Relaxed structures from a DFT study of Ru on Zn's site in ZnO (P63mc)

They can include metastable forms and reference structures, such as a clean host or a free molecule. Learned potentials proposed many of the starting structures, and made any amorphous part.

A periodic cell (O150RuZn149, charge +2), relaxed in HSE06:
300
Lattice="16.2469 0 0 -8.1234 14.0702 0 0 0 15.663" pbc="T T T"
Zn 1.624 4.705 0.002
Zn -1.613 10.311 0.002
Zn 4.861 10.311 0.002
Zn -0.091 1.94 0.071
Zn 3.339 1.94 0.071
Zn -4.864 10.209 0.071
Zn 8.113 10.208 0.071
Zn -3.15 13.179 0.071
Zn 6.398 13.179 0.071
O -6.499 13.132 1.77
O -0.005 1.874 2.015
O 3.253 1.874 2.015
O 6.497 1.875 1.975
O 9.748 1.875 1.971
O 12.999 1.875 1.975
O -1.622 4.687 1.975
O 1.624 4.688 1.981
O 4.87 4.687 1.975
O 8.122 4.691 1.971
O 11.373 4.691 1.971
O -3.251 7.509 1.975
O -0.001 7.504 1.975
O 3.25 7.504 1.975
O 6.499 7.509 1.975
O 9.748 7.506 1.975
O -4.879 10.316 2.015
O -1.627 10.32 1.98
O 1.624 10.319 1.974
O 4.876 10.32 1.98
O 8.127 10.316 2.015
O -3.25 13.138 2.015
O -0.005 13.131 1.975
O 3.253 13.131 1.975
O 6.498 13.138 2.015
Zn 1.624 0.913 2.583
Zn 4.894 0.95 2.645
Zn 8.128 0.938 2.605
Zn 11.368 0.938 2.605
Zn 14.602 0.95 2.645
Zn 0 3.771 2.628
Zn 3.248 3.771 2.628
Zn 6.501 3.756 2.605
Zn 9.748 3.752 2.599
Zn 12.994 3.756 2.605
Zn -1.624 6.567 2.605
Zn 1.624 6.572 2.606
Zn 4.872 6.567 2.605
Zn 8.121 6.562 2.605
Zn 11.375 6.562 2.605
Zn -3.233 9.372 2.629
Zn 0.004 9.378 2.606
Zn 3.244 9.378 2.606
Zn 6.481 9.372 2.629
Zn 9.748 9.357 2.645
Zn -4.896 12.207 2.583
Zn -1.609 12.184 2.629
Zn 1.624 12.193 2.605
Zn 4.858 12.184 2.629
Zn 8.145 12.207 2.583
O 1.624 0.914 4.574
O 4.876 0.94 4.613
O 8.122 0.938 4.587
O 11.373 0.938 4.587
O 14.619 0.94 4.613
O 0.002 3.754 4.603
O 3.246 3.754 4.603
O 6.498 3.752 4.587
O 9.748 3.752 4.583
O 12.998 3.752 4.587
O -1.626 6.566 4.587
O 1.624 6.567 4.588
O 4.874 6.566 4.587
O 8.123 6.567 4.587
O 11.372 6.567 4.587
O -3.248 9.382 4.603
O 0 9.38 4.588
O 3.248 9.38 4.588
O 6.496 9.382 4.603
O 9.748 9.377 4.613
O -4.896 12.207 4.574
O -1.625 12.192 4.603
O 1.624 12.195 4.587
O 4.874 12.192 4.603
O 8.144 12.207 4.574
Zn 0.002 1.879 5.207
Zn 3.246 1.879 5.207
Zn 6.51 1.883 5.224
Zn 9.748 1.879 5.211
Zn 12.986 1.883 5.224
Zn -1.631 4.693 5.218
Zn 1.624 4.7 5.225
Zn 4.879 4.693 5.218
Zn 8.125 4.689 5.211
Zn 11.37 4.689 5.211
Zn -3.25 7.498 5.218
Zn -0.001 7.504 5.213
Zn 3.249 7.504 5.213
Zn 6.498 7.498 5.218
Zn 9.748 7.491 5.224
Zn -4.871 10.32 5.207
Zn -1.617 10.314 5.225
Zn 1.624 10.319 5.213
Zn 4.865 10.314 5.225
Zn 8.119 10.32 5.207
Zn -3.249 13.129 5.207
Zn 0.005 13.136 5.218
Zn 3.244 13.136 5.218
Zn 6.498 13.129 5.207
Zn -6.499 13.132 5.263
O -0.005 1.882 7.199
O 3.253 1.882 7.199
O 6.502 1.879 7.207
O 9.748 1.878 7.197
O 12.993 1.879 7.207
O -1.629 4.692 7.202
O 1.624 4.691 7.208
O 4.878 4.692 7.202
O 8.124 4.69 7.197
O 11.371 4.69 7.197
O -3.251 7.5 7.202
O -0.001 7.504 7.198
O 3.249 7.504 7.198
O 6.499 7.5 7.202
O 9.748 7.5 7.207
O -4.872 10.312 7.199
O -1.625 10.318 7.208
O 1.624 10.319 7.198
O 4.873 10.318 7.208
O 8.12 10.312 7.199
O -3.243 13.134 7.199
O 0.003 13.135 7.202
O 3.246 13.135 7.202
O 6.491 13.134 7.199
O -6.499 13.132 7.284
Zn 4.883 0.944 7.816
Zn 8.129 0.94 7.825
Zn 11.366 0.94 7.825
Zn 14.612 0.944 7.816
Zn 1.624 0.993 7.796
Zn -0.006 3.767 7.822
Zn 3.255 3.767 7.822
Zn 6.503 3.757 7.825
Zn 9.748 3.752 7.82
Zn 12.992 3.757 7.825
Zn -1.623 6.568 7.822
Zn 1.624 6.572 7.823
Zn 4.871 6.568 7.822
Zn 8.122 6.56 7.825
Zn 11.373 6.56 7.825
Zn -3.24 9.368 7.822
Zn 0.004 9.378 7.823
Zn 3.244 9.378 7.823
Zn 6.489 9.368 7.822
Zn 9.748 9.369 7.816
Zn -4.827 12.167 7.796
Zn -1.61 12.192 7.822
Zn 1.624 12.192 7.822
Zn 4.858 12.192 7.822
Zn 8.075 12.167 7.796
O 4.872 0.938 9.811
O 8.123 0.937 9.812
O 11.372 0.937 9.812
O 14.623 0.938 9.811
O 1.624 0.955 9.834
O 0 3.755 9.813
O 3.249 3.755 9.813
O 6.498 3.753 9.812
O 9.748 3.752 9.807
O 12.998 3.753 9.812
O -1.623 6.568 9.81
O 1.624 6.567 9.81
O 4.871 6.568 9.81
O 8.122 6.567 9.812
O 11.373 6.567 9.812
O -3.248 9.379 9.813
O 0 9.38 9.81
O 3.248 9.38 9.81
O 6.496 9.379 9.813
O 9.748 9.382 9.811
O -4.86 12.186 9.834
O -1.623 12.193 9.813
O 1.624 12.192 9.81
O 4.872 12.193 9.813
O 8.108 12.186 9.834
Zn -6.499 13.132 10.006
Zn -0.027 1.898 10.431
Zn 3.275 1.898 10.431
Zn 6.508 1.882 10.43
Zn 9.748 1.879 10.43
Zn 12.987 1.882 10.43
Zn -1.63 4.697 10.429
Zn 1.624 4.699 10.43
Zn 4.879 4.697 10.429
Zn 8.126 4.689 10.43
Zn 11.37 4.689 10.43
Zn -3.247 7.497 10.429
Zn 0.001 7.505 10.43
Zn 3.247 7.505 10.43
Zn 6.495 7.497 10.429
Zn 9.748 7.493 10.43
Zn -4.869 10.285 10.431
Zn -1.618 10.314 10.43
Zn 1.624 10.317 10.43
Zn 4.866 10.314 10.43
Zn 8.118 10.285 10.431
Zn -3.218 13.145 10.431
Zn 0.008 13.134 10.429
Zn 3.241 13.134 10.429
Zn 6.466 13.145 10.431
O -0.004 1.875 12.429
O 3.252 1.875 12.429
O 6.496 1.875 12.421
O 9.748 1.877 12.418
O 13 1.875 12.421
O -1.627 4.69 12.419
O 1.624 4.686 12.422
O 4.875 4.69 12.419
O 8.124 4.69 12.418
O 11.371 4.69 12.418
O -3.251 7.503 12.419
O -0.001 7.504 12.418
O 3.249 7.504 12.418
O 6.5 7.503 12.419
O 9.748 7.507 12.421
O -4.878 10.316 12.429
O -1.629 10.321 12.422
O 1.624 10.319 12.418
O 4.877 10.321 12.422
O 8.126 10.316 12.429
O -3.249 13.136 12.429
O 0 13.134 12.419
O 3.249 13.134 12.419
O 6.498 13.136 12.429
Zn 4.889 0.947 13.05
Zn 8.128 0.941 13.038
Zn 11.367 0.941 13.038
Zn 14.607 0.947 13.05
Zn 1.624 1.023 13.011
Zn -0.007 3.774 13.04
Zn 3.255 3.774 13.04
Zn 6.503 3.756 13.038
Zn 9.748 3.752 13.041
Zn 12.992 3.756 13.038
Zn -1.623 6.568 13.037
Zn 1.624 6.571 13.038
Zn 4.871 6.568 13.037
Zn 8.122 6.56 13.038
Zn 11.373 6.56 13.038
Zn -3.234 9.364 13.04
Zn 0.004 9.378 13.038
Zn 3.245 9.378 13.038
Zn 6.483 9.364 13.04
Zn 9.748 9.363 13.05
Zn -4.802 12.152 13.011
Zn -1.603 12.189 13.04
Zn 1.624 12.192 13.037
Zn 4.852 12.189 13.04
Zn 8.05 12.152 13.011
O -6.499 13.132 13.218
O 4.864 0.933 15.042
O 8.12 0.932 15.027
O 11.375 0.932 15.027
O 14.632 0.933 15.042
O 0.007 3.743 15.031
O 3.242 3.743 15.031
O 6.492 3.753 15.027
O 9.748 3.752 15.027
O 13.003 3.753 15.027
O -1.621 6.569 15.024
O 1.624 6.564 15.026
O 4.869 6.569 15.024
O 8.119 6.572 15.027
O 11.376 6.572 15.027
O -3.254 9.391 15.031
O -0.002 9.382 15.026
O 3.251 9.382 15.026
O 6.502 9.391 15.031
O 9.748 9.392 15.042
O -1.636 12.193 15.031
O 1.624 12.189 15.024
O 4.885 12.193 15.031
O 1.624 0.922 15.129
O -4.889 12.203 15.129
O 8.137 12.203 15.129
Ru -6.499 13.132 15.335
Zn 6.522 1.89 15.658
Zn 9.748 1.877 15.651
Zn 12.973 1.89 15.658
Zn -1.63 4.704 15.657
Zn 4.879 4.704 15.657
Zn 8.124 4.69 15.651
Zn 11.372 4.69 15.651
Zn -3.241 7.493 15.657
Zn 0.004 7.507 15.655
Zn 3.245 7.507 15.655
Zn 6.489 7.493 15.657
Zn 9.748 7.477 15.658
Zn 1.624 10.314 15.655
Zn 0.014 13.13 15.657
Zn 3.235 13.13 15.657

A periodic cell (O150RuZn149, charge +1, net moment 5 μB), relaxed in HSE06:
300
Lattice="16.2469 0 0 -8.1234 14.0702 0 0 0 15.663" pbc="T T T"
Zn -0.047 1.927 0.008
Zn 3.295 1.927 0.008
Zn -4.854 10.253 0.008
Zn 8.102 10.253 0.008
Zn -3.183 13.147 0.008
Zn 6.431 13.147 0.008
O 0.003 1.872 1.983
O 3.245 1.872 1.983
O 6.494 1.874 1.979
O 9.748 1.876 1.977
O 13.002 1.874 1.979
O -1.626 4.689 1.979
O 1.624 4.686 1.981
O 4.874 4.689 1.979
O 8.123 4.69 1.977
O 11.372 4.69 1.977
O -3.251 7.505 1.979
O -0.001 7.504 1.978
O 3.25 7.504 1.978
O 6.5 7.505 1.979
O 9.748 7.51 1.979
O -4.877 10.324 1.983
O -1.629 10.32 1.981
O 1.624 10.319 1.978
O 4.877 10.32 1.981
O 8.125 10.324 1.982
O -6.499 13.133 2.043
O -3.256 13.132 1.983
O -0.002 13.134 1.979
O 3.25 13.134 1.979
O 6.504 13.132 1.982
Zn 4.879 0.942 2.621
Zn 8.125 0.94 2.605
Zn 11.37 0.94 2.605
Zn 14.616 0.942 2.621
Zn -0.004 3.763 2.614
Zn 3.252 3.763 2.614
Zn 6.501 3.753 2.605
Zn 9.748 3.752 2.604
Zn 12.994 3.753 2.605
Zn -1.625 6.567 2.606
Zn 1.624 6.569 2.604
Zn 4.873 6.567 2.606
Zn 8.124 6.564 2.606
Zn 11.372 6.564 2.606
Zn -3.242 9.372 2.614
Zn 0.001 9.379 2.604
Zn 3.247 9.379 2.604
Zn 6.491 9.372 2.614
Zn 9.748 9.374 2.621
Zn -1.614 12.192 2.614
Zn 1.624 12.194 2.606
Zn 4.863 12.192 2.614
Zn 1.624 0.992 2.663
Zn -4.828 12.168 2.663
Zn 8.076 12.168 2.663
O 1.624 0.938 4.62
O 4.87 0.936 4.6
O 8.122 0.938 4.589
O 11.373 0.938 4.589
O 14.625 0.936 4.6
O 0 3.748 4.594
O 3.249 3.748 4.594
O 6.498 3.751 4.589
O 9.748 3.752 4.588
O 12.998 3.751 4.589
O -1.626 6.566 4.589
O 1.624 6.565 4.588
O 4.874 6.566 4.589
O 8.123 6.567 4.589
O 11.372 6.567 4.589
O -3.253 9.383 4.594
O -0.002 9.381 4.588
O 3.25 9.381 4.588
O 6.502 9.383 4.595
O 9.748 9.384 4.6
O -4.875 12.194 4.62
O -1.629 12.196 4.594
O 1.624 12.195 4.589
O 4.877 12.196 4.594
O 8.123 12.195 4.62
Zn -0.008 1.882 5.24
Zn 3.256 1.882 5.24
Zn 6.502 1.879 5.218
Zn 9.748 1.877 5.214
Zn 12.993 1.879 5.218
Zn -1.627 4.692 5.217
Zn 1.624 4.693 5.219
Zn 4.876 4.692 5.217
Zn 8.124 4.69 5.214
Zn 11.372 4.69 5.214
Zn -3.25 7.502 5.217
Zn 0 7.505 5.214
Zn 3.248 7.505 5.214
Zn 6.498 7.502 5.217
Zn 9.748 7.5 5.218
Zn -4.873 10.309 5.241
Zn -1.623 10.317 5.219
Zn 1.624 10.318 5.214
Zn 4.871 10.317 5.219
Zn 8.122 10.309 5.24
Zn -3.241 13.136 5.24
Zn 0.002 13.134 5.217
Zn 3.246 13.134 5.217
Zn 6.49 13.136 5.24
Zn -6.499 13.133 5.25
O 0 1.876 7.22
O 3.248 1.876 7.22
O 6.499 1.877 7.202
O 9.748 1.877 7.199
O 12.997 1.877 7.202
O -1.626 4.69 7.201
O 1.624 4.691 7.202
O 4.874 4.69 7.201
O 8.123 4.69 7.199
O 11.372 4.69 7.199
O -3.251 7.504 7.201
O -0.001 7.504 7.198
O 3.249 7.504 7.198
O 6.499 7.504 7.201
O 9.748 7.504 7.202
O -4.875 10.319 7.22
O -1.625 10.318 7.202
O 1.624 10.319 7.198
O 4.873 10.318 7.202
O 8.123 10.32 7.22
O -6.499 13.133 7.23
O -3.251 13.132 7.22
O -0.001 13.133 7.2
O 3.249 13.133 7.201
O 6.499 13.132 7.22
Zn 1.624 0.942 7.847
Zn 4.88 0.942 7.834
Zn 8.125 0.939 7.824
Zn 11.37 0.939 7.824
Zn 14.616 0.942 7.834
Zn -0.001 3.76 7.829
Zn 3.25 3.76 7.829
Zn 6.5 3.754 7.825
Zn 9.748 3.752 7.823
Zn 12.995 3.754 7.825
Zn -1.624 6.567 7.823
Zn 1.624 6.569 7.823
Zn 4.873 6.567 7.823
Zn 8.123 6.564 7.825
Zn 11.373 6.564 7.825
Zn -3.244 9.376 7.829
Zn 0.002 9.379 7.823
Zn 3.247 9.379 7.823
Zn 6.492 9.376 7.829
Zn 9.748 9.373 7.834
Zn -4.872 12.193 7.847
Zn -1.619 12.192 7.829
Zn 1.624 12.194 7.823
Zn 4.867 12.192 7.829
Zn 8.12 12.193 7.847
O 1.624 0.939 9.84
O 4.878 0.941 9.82
O 8.124 0.939 9.811
O 11.371 0.939 9.811
O 14.617 0.941 9.82
O -0.001 3.757 9.815
O 3.249 3.757 9.815
O 6.499 3.753 9.811
O 9.748 3.752 9.809
O 12.996 3.753 9.811
O -1.624 6.567 9.809
O 1.624 6.568 9.809
O 4.873 6.567 9.809
O 8.123 6.565 9.811
O 11.373 6.565 9.811
O -3.246 9.378 9.815
O 0.001 9.38 9.809
O 3.248 9.38 9.809
O 6.494 9.378 9.815
O 9.748 9.375 9.82
O -4.874 12.194 9.84
O -1.621 12.193 9.815
O 1.624 12.193 9.808
O 4.869 12.193 9.815
O 8.122 12.194 9.84
Zn -0.011 1.887 10.429
Zn 3.259 1.887 10.429
Zn 6.506 1.881 10.436
Zn 9.748 1.878 10.433
Zn 12.989 1.881 10.436
Zn -1.629 4.694 10.432
Zn 1.624 4.697 10.433
Zn 4.877 4.694 10.432
Zn 8.124 4.69 10.432
Zn 11.371 4.69 10.432
Zn -3.249 7.499 10.432
Zn 0 7.505 10.431
Zn 3.248 7.505 10.431
Zn 6.497 7.499 10.432
Zn 9.748 7.495 10.436
Zn -4.871 10.305 10.429
Zn -1.62 10.316 10.433
Zn 1.624 10.318 10.431
Zn 4.868 10.316 10.433
Zn 8.119 10.305 10.429
Zn -6.499 13.133 10.443
Zn -3.236 13.137 10.429
Zn 0.005 13.134 10.432
Zn 3.244 13.134 10.432
Zn 6.484 13.137 10.429
O -0.01 1.884 12.424
O 3.259 1.884 12.424
O 6.502 1.878 12.424
O 9.747 1.878 12.42
O 12.993 1.879 12.424
O -1.629 4.692 12.42
O 1.624 4.692 12.422
O 4.877 4.692 12.42
O 8.124 4.69 12.42
O 11.371 4.69 12.42
O -3.25 7.5 12.42
O -0.001 7.504 12.418
O 3.249 7.504 12.418
O 6.499 7.5 12.42
O 9.748 7.5 12.425
O -4.873 10.306 12.424
O -1.624 10.318 12.422
O 1.624 10.318 12.418
O 4.872 10.318 12.422
O 8.121 10.306 12.424
O -3.238 13.137 12.424
O 0.003 13.135 12.42
O 3.245 13.135 12.42
O 6.487 13.137 12.424
O -6.499 13.133 12.464
Zn 4.884 0.944 13.041
Zn 8.127 0.939 13.043
Zn 11.368 0.939 13.043
Zn 14.611 0.945 13.041
Zn 1.624 0.971 12.98
Zn -0.004 3.768 13.039
Zn 3.252 3.768 13.04
Zn 6.501 3.756 13.043
Zn 9.748 3.752 13.042
Zn 12.994 3.756 13.043
Zn -1.623 6.568 13.041
Zn 1.624 6.571 13.042
Zn 4.871 6.568 13.04
Zn 8.121 6.562 13.043
Zn 11.374 6.562 13.043
Zn -3.239 9.37 13.039
Zn 0.003 9.378 13.042
Zn 3.245 9.378 13.042
Zn 6.487 9.37 13.039
Zn 9.748 9.368 13.041
Zn -4.846 12.178 12.98
Zn -1.61 12.19 13.039
Zn 1.624 12.192 13.04
Zn 4.858 12.19 13.039
Zn 8.094 12.178 12.98
O 4.869 0.936 15.035
O 8.122 0.937 15.032
O 11.373 0.937 15.032
O 14.626 0.936 15.035
O 1.624 1.004 15.014
O -0.003 3.769 15.029
O 3.251 3.769 15.029
O 6.497 3.753 15.032
O 9.748 3.752 15.03
O 12.998 3.753 15.032
O -1.622 6.568 15.028
O 1.624 6.57 15.029
O 4.87 6.568 15.028
O 8.122 6.567 15.032
O 11.373 6.567 15.032
O -3.237 9.37 15.029
O 0.002 9.379 15.029
O 3.246 9.379 15.029
O 6.485 9.37 15.029
O 9.748 9.385 15.035
O -4.818 12.162 15.014
O -1.61 12.188 15.029
O 1.624 12.19 15.028
O 4.858 12.188 15.029
O 8.066 12.162 15.014
Zn 6.509 1.883 15.657
Zn 9.748 1.879 15.655
Zn 12.986 1.883 15.657
Zn -1.634 4.702 15.657
Zn 1.624 4.704 15.659
Zn 4.882 4.702 15.657
Zn 8.125 4.689 15.655
Zn 11.37 4.689 15.655
Zn -3.244 7.491 15.657
Zn 0.001 7.506 15.656
Zn 3.247 7.506 15.656
Zn 6.492 7.492 15.657
Zn 9.748 7.491 15.657
Zn -1.614 10.312 15.659
Zn 1.624 10.316 15.656
Zn 4.862 10.312 15.659
Ru -6.5 13.132 15.655
Zn 0.014 13.134 15.657
Zn 3.235 13.134 15.657

A periodic cell (O150RuZn149, net moment 4 μB), relaxed in HSE06:
300
Lattice="16.2469 0 0 -8.1234 14.0702 0 0 0 15.663" pbc="T T T"
O 3.331 1.925 1.942
O -0.158 2.014 1.928
O -6.459 12.926 1.929
O 6.51 1.874 1.98
O 9.74 1.877 1.98
O 12.963 1.883 1.978
O -1.654 4.728 1.978
O 1.626 4.704 1.982
O 4.878 4.702 1.98
O 8.118 4.687 1.981
O 11.363 4.691 1.981
O -3.255 7.501 1.978
O 0.002 7.511 1.984
O 3.252 7.512 1.982
O 6.496 7.497 1.98
O 9.744 7.495 1.981
O -4.856 10.273 1.978
O -1.619 10.318 1.984
O 1.629 10.321 1.981
O 4.877 10.322 1.983
O 8.112 10.284 1.978
O -3.238 13.128 1.982
O 0.008 13.131 1.982
O 3.254 13.133 1.982
O 6.51 13.139 1.982
Ru 1.484 0.856 2.496
Zn 4.883 0.938 2.611
Zn 8.123 0.936 2.608
Zn 11.354 0.938 2.609
Zn 14.572 0.944 2.613
Zn 6.492 3.749 2.602
Zn -0.024 3.839 2.626
Zn 3.254 3.762 2.611
Zn 9.742 3.752 2.605
Zn 12.99 3.759 2.603
Zn -1.63 6.59 2.612
Zn 1.63 6.579 2.608
Zn 4.872 6.568 2.608
Zn 8.119 6.561 2.605
Zn 11.369 6.564 2.605
Zn -3.232 9.364 2.612
Zn 0.007 9.385 2.608
Zn 3.252 9.386 2.607
Zn 6.488 9.364 2.61
Zn 9.75 9.37 2.604
Zn -4.811 12.13 2.626
Zn 8.102 12.147 2.613
Zn -1.611 12.193 2.608
Zn 1.63 12.195 2.607
Zn 4.877 12.196 2.605
O 4.875 0.936 4.596
O 8.123 0.937 4.595
O 11.369 0.938 4.595
O 14.615 0.943 4.594
O -0.005 3.762 4.604
O 3.248 3.755 4.597
O 6.496 3.751 4.591
O 9.746 3.751 4.592
O 12.996 3.754 4.592
O -1.625 6.572 4.598
O 1.625 6.568 4.595
O 4.872 6.567 4.595
O 8.121 6.565 4.592
O 11.372 6.566 4.592
O -3.245 9.378 4.598
O 0.003 9.382 4.594
O 3.251 9.383 4.593
O 6.496 9.377 4.595
O 9.749 9.378 4.592
O -4.868 12.185 4.605
O -1.623 12.194 4.594
O 1.628 12.195 4.593
O 4.879 12.198 4.591
O 8.123 12.186 4.595
O 1.617 0.934 4.707
Zn -0.014 1.885 5.239
Zn 3.251 1.878 5.221
Zn 6.498 1.876 5.218
Zn 9.745 1.877 5.219
Zn 12.989 1.881 5.221
Zn -1.634 4.697 5.226
Zn 1.627 4.692 5.224
Zn 4.874 4.69 5.218
Zn 8.12 4.688 5.215
Zn 11.369 4.69 5.215
Zn -3.252 7.503 5.222
Zn 0.002 7.507 5.219
Zn 3.25 7.507 5.218
Zn 6.497 7.501 5.219
Zn 9.746 7.501 5.215
Zn -4.873 10.307 5.226
Zn -1.622 10.319 5.219
Zn 1.627 10.32 5.219
Zn 4.875 10.321 5.217
Zn 8.123 10.309 5.221
Zn -6.498 13.116 5.24
Zn -3.247 13.134 5.224
Zn 0.002 13.132 5.218
Zn 3.252 13.133 5.217
Zn 6.504 13.136 5.219
O -0.011 1.883 7.225
O 3.255 1.88 7.217
O 6.5 1.876 7.204
O 9.747 1.876 7.204
O 12.994 1.877 7.206
O -1.629 4.693 7.209
O 1.624 4.693 7.21
O 4.874 4.692 7.204
O 8.122 4.69 7.201
O 11.37 4.69 7.202
O -3.252 7.503 7.206
O 0 7.506 7.205
O 3.249 7.507 7.204
O 6.498 7.503 7.204
O 9.746 7.502 7.202
O -4.874 10.313 7.209
O -1.623 10.318 7.205
O 1.626 10.319 7.204
O 4.874 10.319 7.203
O 8.122 10.315 7.206
O -6.499 13.12 7.225
O -3.248 13.131 7.21
O 0.002 13.132 7.204
O 3.25 13.132 7.203
O 6.499 13.133 7.205
Zn 1.624 0.938 7.816
Zn 4.875 0.938 7.831
Zn 8.123 0.937 7.827
Zn 11.369 0.937 7.828
Zn 14.616 0.938 7.836
Zn -0.003 3.758 7.836
Zn 3.25 3.753 7.831
Zn 6.497 3.752 7.826
Zn 9.746 3.752 7.827
Zn 12.993 3.753 7.828
Zn -1.625 6.57 7.83
Zn 1.625 6.57 7.828
Zn 4.873 6.566 7.827
Zn 8.122 6.564 7.827
Zn 11.37 6.565 7.828
Zn -3.247 9.379 7.83
Zn 0.002 9.382 7.829
Zn 3.25 9.382 7.828
Zn 6.496 9.378 7.828
Zn 9.747 9.377 7.828
Zn -4.87 12.189 7.836
Zn -1.622 12.193 7.828
Zn 1.626 12.195 7.828
Zn 4.874 12.194 7.827
Zn 8.12 12.19 7.836
O 1.622 0.937 9.812
O 4.874 0.938 9.818
O 8.123 0.937 9.813
O 11.37 0.937 9.813
O 14.618 0.938 9.821
O -0.003 3.755 9.821
O 3.249 3.753 9.817
O 6.498 3.752 9.811
O 9.746 3.752 9.813
O 12.993 3.753 9.813
O -1.625 6.569 9.814
O 1.624 6.57 9.813
O 4.872 6.567 9.813
O 8.122 6.565 9.813
O 11.371 6.565 9.813
O -3.248 9.379 9.814
O 0.001 9.381 9.814
O 3.249 9.381 9.814
O 6.496 9.379 9.813
O 9.747 9.377 9.813
O -4.873 12.191 9.821
O -1.622 12.193 9.813
O 1.625 12.194 9.814
O 4.872 12.193 9.812
O 8.121 12.191 9.821
Zn 0 1.876 10.436
Zn 3.246 1.875 10.434
Zn 6.499 1.877 10.436
Zn 9.746 1.876 10.437
Zn 12.992 1.878 10.437
Zn -1.63 4.693 10.435
Zn 1.625 4.695 10.433
Zn 4.875 4.69 10.436
Zn 8.121 4.689 10.438
Zn 11.369 4.69 10.438
Zn -3.251 7.503 10.437
Zn 0 7.506 10.438
Zn 3.249 7.505 10.438
Zn 6.497 7.502 10.437
Zn 9.746 7.501 10.438
Zn -4.875 10.313 10.435
Zn -1.624 10.318 10.438
Zn 1.625 10.319 10.439
Zn 4.873 10.318 10.438
Zn 8.122 10.313 10.437
Zn -6.499 13.133 10.436
Zn -3.246 13.131 10.433
Zn 0.001 13.132 10.438
Zn 3.249 13.132 10.438
Zn 6.495 13.13 10.436
O -0.002 1.877 12.427
O 3.245 1.874 12.425
O 6.499 1.877 12.421
O 9.745 1.876 12.422
O 12.991 1.879 12.422
O -1.632 4.694 12.419
O 1.625 4.697 12.417
O 4.875 4.69 12.42
O 8.121 4.689 12.423
O 11.369 4.69 12.424
O -3.252 7.503 12.422
O 0 7.506 12.424
O 3.249 7.506 12.424
O 6.497 7.502 12.422
O 9.746 7.501 12.424
O -4.875 10.31 12.42
O -1.624 10.318 12.424
O 1.625 10.319 12.425
O 4.874 10.319 12.424
O 8.122 10.311 12.422
O -6.499 13.13 12.427
O -3.244 13.13 12.417
O 0.001 13.132 12.424
O 3.249 13.132 12.424
O 6.494 13.13 12.421
Zn 1.622 0.937 13.048
Zn 4.875 0.935 13.038
Zn 8.121 0.938 13.047
Zn 11.368 0.938 13.047
Zn 14.613 0.937 13.034
Zn -0.002 3.763 13.03
Zn 3.247 3.755 13.037
Zn 6.496 3.751 13.048
Zn 9.745 3.752 13.048
Zn 12.994 3.754 13.048
Zn -1.626 6.569 13.046
Zn 1.624 6.569 13.049
Zn 4.872 6.565 13.047
Zn 8.121 6.564 13.048
Zn 11.371 6.565 13.047
Zn -3.248 9.378 13.046
Zn 0.001 9.381 13.049
Zn 3.249 9.381 13.048
Zn 6.496 9.377 13.047
Zn 9.748 9.376 13.047
Zn -4.866 12.187 13.03
Zn -1.622 12.193 13.049
Zn 1.625 12.195 13.048
Zn 8.117 12.188 13.034
Zn 4.871 12.193 13.05
O 1.612 0.931 15.049
O 4.877 0.929 15.02
O 8.121 0.937 15.032
O 11.366 0.938 15.032
O 14.606 0.934 15.02
O 6.493 3.749 15.034
O -0.004 3.776 15.014
O 3.243 3.76 15.02
O 9.744 3.752 15.033
O 12.995 3.754 15.033
O -1.625 6.573 15.03
O 1.625 6.572 15.035
O 4.871 6.565 15.032
O 8.121 6.563 15.033
O 11.371 6.565 15.033
O -3.243 9.377 15.03
O 0.003 9.382 15.035
O 3.25 9.382 15.034
O 6.495 9.375 15.032
O 9.748 9.377 15.033
O -4.856 12.18 15.014
O -1.62 12.192 15.035
O 1.626 12.195 15.034
O 4.874 12.194 15.037
O 8.112 12.182 15.021
Zn -0.03 1.901 15.606
Zn 3.261 1.883 15.639
Zn -6.493 13.095 15.607
Zn 6.494 1.873 15.659
Zn 9.742 1.877 15.657
Zn 12.987 1.879 15.656
Zn -1.63 4.699 15.657
Zn 1.624 4.695 15.656
Zn 4.869 4.689 15.659
Zn 8.118 4.687 15.658
Zn 11.368 4.69 15.658
Zn -3.251 7.503 15.656
Zn -0.001 7.507 15.659
Zn 3.251 7.506 15.658
Zn 6.496 7.5 15.657
Zn 9.745 7.501 15.658
Zn -4.87 10.309 15.657
Zn -1.623 10.317 15.659
Zn 1.626 10.32 15.658
Zn 4.875 10.318 15.658
Zn 8.12 10.308 15.656
Zn -3.246 13.13 15.656
Zn 0.002 13.133 15.658
Zn 3.249 13.134 15.658
Zn 6.5 13.133 15.653
